Relaxed structures from a DFT study of interstitial F in amorphous Ga-Zn oxide (Ga:Zn = 2:1)

They can include metastable forms and reference structures, such as a clean host or a free molecule. Learned potentials proposed many of the starting structures, and made any amorphous part.

A periodic cell (FGa48O96Zn24, charge -1), relaxed in r2SCAN:
169
Lattice="12.7739 0 0 0 12.7739 0 0 0 12.7739" pbc="T T T"
Ga 8.898 1.696 0.081
O 4.749 4.094 0.105
Ga 0.868 4.541 0.153
O 7.246 5.01 0.307
O 2.772 11.609 0.43
Ga 4.616 11.703 0.361
Ga 9.042 11.512 0.517
Ga 3.631 5.556 0.658
Ga 4.197 8.539 0.73
Zn 3.442 2.827 1.026
O 10.78 7.914 0.988
O 0.032 10.038 1.07
Ga 1.918 10.057 1.066
O 9.787 0.285 1.216
O 12.621 0.852 1.183
Ga 11.504 6.252 1.268
Ga 7.101 9.003 1.263
Zn 1.646 0.164 1.364
O 7.767 2.455 1.404
Ga 6.292 3.852 1.524
O 2.224 4.506 1.496
O 7.711 10.717 1.473
O 12.611 3.922 1.829
Zn 8.359 5.863 1.772
O 10.125 5.149 1.917
O 5.311 12.371 1.9
O 2.907 1.348 1.989
O 8.229 7.78 2.102
O 5.575 8.4 2.106
Ga 11.21 0.715 2.318
O 3.015 8.958 2.263
O 5.043 2.972 2.544
O 4.191 5.943 2.464
Ga 9.84 8.458 2.534
O 10.374 10.181 2.496
O 12.709 6.525 2.6
O 1.311 11.416 2.721
Ga 12.269 10.634 2.813
Ga 11.081 3.859 2.862
O 6.919 5.137 2.882
Zn 4.469 1.099 3.038
Ga 8.427 1.82 3.047
O 10.297 2.198 3.021
Ga 1.051 4.655 3.118
Ga 6.522 11.895 3.186
Zn 2.973 7.256 3.302
Zn 5.978 6.882 3.404
O 8.157 0.009 3.457
Zn 4.056 4.322 3.625
Zn 4.591 9.489 3.623
O 11.469 12.201 3.568
Zn 9.578 11.478 3.804
O 2.279 3.519 3.999
O 10.294 7.425 4.037
O 6.285 10.318 4.026
Ga 12.185 7.383 4.127
O 12.684 9.23 4.053
O 1.773 6.094 4.202
Ga 2.125 11.896 4.276
O 12.053 4.298 4.376
O 5.548 0.277 4.481
O 7.684 2.561 4.509
Zn 7.136 4.383 4.683
O 4.452 7.644 4.656
O 3.425 10.655 4.723
O 7.316 7.539 4.849
O 2.796 0.726 4.853
Zn 7.41 9.433 5.235
Ga 2.002 2.37 5.35
O 5.196 4.551 5.254
Ga 8.95 6.894 5.309
O 9.116 10.377 5.309
Zn 7.081 1.004 5.471
O 0.769 11.585 5.535
O 8.742 5.084 5.64
O 0.263 1.836 5.809
Ga 0.256 9.798 5.785
Ga 1.264 5.919 5.94
O 12.585 7.097 5.906
Zn 4.332 0.348 6.096
Ga 12.016 3.508 6.068
O 10.299 2.651 6.384
Ga 4.341 7.12 6.381
Ga 12.702 0.157 6.465
Ga 3.318 10.247 6.491
Ga 4.94 3.312 6.558
O 0.969 4.263 6.587
O 10.913 12.561 6.62
O 8.26 0.066 6.663
O 3.221 2.693 6.739
O 1.758 9.267 6.672
Ga 10.186 10.849 6.709
O 5.71 1.599 6.899
O 9.481 7.756 6.862
O 11.605 9.721 6.866
O 2.649 6.584 6.995
Ga 9.652 1.124 7.204
Ga 9.389 4.208 7.168
O 4.166 8.834 7.304
Zn 11.409 7.762 7.419
O 6.878 9.659 7.39
O 3.473 11.847 7.36
O 11.233 4.715 7.454
O 5.662 6.832 7.728
O 5.955 3.883 7.963
Ga 8.472 8.787 7.97
Zn 7.523 11.593 7.965
Zn 2.233 3.599 8.135
Ga 2.002 8.045 8.079
O 8.432 2.587 8.222
O 0.473 12.603 8.218
O 9.221 10.466 8.297
Ga 5.667 8.618 8.4
O 8.42 5.29 8.465
Ga 6.545 2.055 8.59
Ga 6.559 5.456 8.59
O 0.24 8.149 8.67
Ga 2.225 12.057 8.756
O 0.631 2.856 8.894
Ga 12.22 4.218 8.976
O 6.949 0.24 9.144
O 10.299 0.924 9.05
O 10.691 7.218 9.32
O 7.802 7.856 9.397
Ga 11.87 0.008 9.518
O 2.023 10.372 9.494
O 3.251 4.459 9.572
O 2.698 0.738 9.688
Ga 9.091 6.513 9.711
O 2.736 7.507 9.678
Zn 0.144 9.902 9.734
Ga 9.51 2.443 9.766
O 0.415 5.623 9.8
O 11.424 11.054 9.815
O 10.792 3.704 10.016
O 5.108 9.145 10.038
O 5.601 2.337 10.161
Ga 12.305 7.2 10.181
Ga 2.28 5.825 10.282
Zn 9.625 10.624 10.344
Zn 1.386 1.956 10.461
O 6.355 5.282 10.478
Zn 4.296 1.007 10.599
O 7.599 10.717 10.611
Zn 3.131 9.181 10.666
Zn 4.637 3.869 10.835
Ga 6.976 12.474 10.884
O 12.607 0.713 11.006
O 8.315 2.686 11.186
O 9.179 5.59 11.297
O 12.414 8.639 11.292
Ga 6.409 9.491 11.271
Ga 7.759 4.42 11.403
O 5.297 12.509 11.619
F 3.194 2.23 11.81
Zn 10.731 4.409 11.834
O 0.599 3.051 11.934
O 8.339 0.089 12.041
O 2.21 5.617 12.082
Zn 6.3 6.553 12.109
O 7.235 8.23 12.306
O 10.081 10.379 12.265
Ga 12.168 1.771 12.436
O 12.116 5.624 12.439
O 2.647 8.979 12.489
O 10.531 2.596 12.649
O 4.532 6.964 12.605
Ga 11.508 9.292 12.739
O 5.281 9.98 12.756

A periodic cell (FGa48O96Zn24, charge -1), relaxed in HSE06:
169
Lattice="12.7739 0 0 0 12.7739 0 0 0 12.7739" pbc="T T T"
Ga 8.897 1.693 0.072
O 4.755 4.104 0.099
Ga 0.867 4.533 0.163
O 7.252 5.002 0.293
Ga 4.623 11.697 0.366
Ga 9.039 11.512 0.502
O 2.783 11.597 0.453
Ga 3.631 5.548 0.658
Ga 4.204 8.536 0.731
Zn 3.439 2.825 1.03
O 10.795 7.904 0.99
O 0.044 10.03 1.077
Ga 1.927 10.046 1.067
O 9.781 0.28 1.209
O 12.617 0.846 1.177
Ga 11.513 6.243 1.286
Ga 7.109 8.986 1.252
Zn 1.647 0.156 1.381
O 7.772 2.449 1.395
Ga 6.294 3.852 1.507
O 2.227 4.495 1.496
O 7.731 10.689 1.45
O 12.62 3.927 1.847
Zn 8.366 5.847 1.763
O 10.136 5.147 1.939
O 5.334 12.367 1.893
O 2.914 1.337 1.993
O 8.241 7.767 2.08
O 5.583 8.398 2.099
Ga 11.208 0.705 2.305
O 3.024 8.953 2.261
O 5.047 2.968 2.517
O 4.188 5.934 2.46
Ga 9.844 8.445 2.525
O 10.39 10.157 2.507
O 12.706 6.533 2.617
O 1.309 11.416 2.737
Ga 12.275 10.627 2.819
Ga 11.089 3.852 2.872
O 6.919 5.13 2.865
Zn 4.491 1.098 3.012
Ga 8.437 1.801 3.027
O 10.303 2.192 3.002
Ga 1.061 4.64 3.128
Ga 6.513 11.9 3.205
Zn 2.979 7.242 3.302
Zn 5.982 6.882 3.396
O 8.155 12.77 3.438
O 11.464 12.193 3.549
Zn 4.066 4.309 3.62
Zn 4.583 9.484 3.63
Zn 9.579 11.464 3.791
O 2.283 3.51 4.008
O 10.292 7.43 4.038
O 6.272 10.322 4.026
Ga 12.177 7.396 4.13
O 12.692 9.234 4.065
O 1.776 6.079 4.2
Ga 2.118 11.894 4.289
O 12.057 4.28 4.383
O 5.548 0.282 4.483
O 7.708 2.547 4.489
Zn 7.151 4.363 4.66
O 4.449 7.637 4.66
O 3.413 10.654 4.741
O 7.325 7.546 4.833
O 2.784 0.719 4.873
O 5.22 4.5 5.234
Zn 7.406 9.439 5.232
Ga 8.947 6.895 5.304
O 9.106 10.396 5.317
Ga 2.006 2.364 5.357
Zn 7.082 1.018 5.471
O 0.76 11.591 5.544
O 8.744 5.088 5.636
O 0.271 1.842 5.832
Ga 0.259 9.806 5.792
Ga 1.26 5.922 5.931
O 12.588 7.1 5.901
Zn 4.327 0.351 6.1
Ga 12.022 3.511 6.077
O 10.302 2.658 6.397
Ga 4.327 7.158 6.392
Ga 12.702 0.163 6.475
Ga 3.312 10.258 6.508
Ga 4.943 3.306 6.559
O 0.965 4.279 6.596
O 10.914 12.565 6.628
O 8.262 0.085 6.669
O 3.221 2.709 6.74
O 1.754 9.287 6.7
Ga 10.183 10.857 6.708
O 11.594 9.725 6.844
O 5.71 1.599 6.902
O 9.47 7.763 6.851
O 2.635 6.612 6.983
Ga 9.656 1.131 7.207
Ga 9.393 4.216 7.161
O 4.185 8.856 7.298
Zn 11.397 7.775 7.406
O 6.883 9.66 7.391
O 3.466 11.853 7.373
O 11.234 4.712 7.458
O 5.65 6.836 7.725
O 5.947 3.884 7.963
Ga 8.473 8.792 7.963
Zn 7.531 11.601 7.963
Zn 2.235 3.618 8.135
Ga 1.969 8.04 8.081
O 8.428 2.592 8.227
O 0.472 12.615 8.225
O 9.221 10.466 8.294
O 8.413 5.295 8.447
Ga 5.679 8.619 8.4
Ga 6.546 2.053 8.591
Ga 6.554 5.457 8.577
O 0.219 8.166 8.667
Ga 2.22 12.067 8.768
O 0.639 2.884 8.906
O 10.301 0.937 9.046
Ga 12.219 4.23 8.98
O 6.942 0.237 9.15
O 10.673 7.23 9.313
O 7.796 7.853 9.376
Ga 11.862 0.014 9.516
O 2.015 10.396 9.52
O 3.24 4.486 9.58
O 2.696 0.736 9.704
Ga 9.079 6.512 9.697
O 2.705 7.515 9.676
Ga 9.511 2.452 9.761
O 0.398 5.644 9.808
Zn 0.144 9.914 9.762
O 11.42 11.065 9.813
O 10.795 3.704 10.011
O 5.114 9.139 10.034
O 5.594 2.337 10.149
Ga 12.284 7.22 10.164
Ga 2.261 5.837 10.299
Zn 9.63 10.618 10.352
Zn 1.373 1.953 10.459
O 6.363 5.281 10.464
Zn 4.299 1.006 10.611
O 7.598 10.713 10.624
Zn 3.131 9.185 10.662
Zn 4.636 3.874 10.822
Ga 6.975 12.468 10.886
O 12.594 0.719 11
O 8.321 2.691 11.18
O 9.177 5.583 11.274
O 12.401 8.637 11.294
Ga 6.402 9.492 11.274
Ga 7.759 4.419 11.39
O 5.301 12.504 11.625
F 3.209 2.23 11.823
Zn 10.731 4.406 11.828
O 8.338 0.09 12.035
O 0.606 3.04 11.953
O 2.201 5.616 12.093
Zn 6.286 6.542 12.101
O 7.218 8.221 12.296
O 10.096 10.381 12.272
Ga 12.167 1.767 12.436
O 12.113 5.602 12.465
O 2.658 8.981 12.491
O 10.53 2.584 12.635
O 4.525 6.96 12.614
Ga 11.514 9.289 12.752
O 5.278 9.979 12.754
